Relaxed crystal structures

Sr2CoTeO6 (R-3), relaxed in r2SCAN+U:
{"group": "R-3", "cell": {"a": 5.656, "c": 13.669}, "sites": [["Sr", "6c", 0, 0, 0.2506], ["Co", "3a", 0, 0, 0], ["Te", "3b", 0, 0, 0.5], ["O", "18f", 0.0162, 0.4578, 0.2472]]}

Sr2ZnTeO6 (R-3), relaxed in r2SCAN+U:
{"group": "R-3", "cell": {"a": 5.648, "c": 13.657}, "sites": [["Sr", "6c", 0, 0, 0.25], ["Zn", "3a", 0, 0, 0], ["Te", "3b", 0, 0, 0.5], ["O", "18f", 0.0152, 0.4611, 0.2474]]}
